Relaxed surfaces of TeO2 (P-3m1)

Miller indices refer to the conventional cell with roughly a = 3.5 Å, c = 3.9 Å. A slab's termination, or an adsorbate's site, needn't be the most stable one. Unless it was free, the lattice is the bulk crystal's, which may come from another functional.

A (0001) slab (6 O and 3 Te atoms), relaxed in r2SCAN with the first 3 atoms held:
9
Lattice="3.4581 0 0 -1.729 2.9948 0 0 0 25.2489" pbc="T T F"
O 1.729 0.998 11.658
Te 0 0 12.624
O 0 1.997 13.591
O 1.729 0.998 7.133
Te 0 0 8.1
O 0 1.997 9.065
O 1.729 0.998 16.184
Te 0 0 17.149
O 0 1.997 18.116
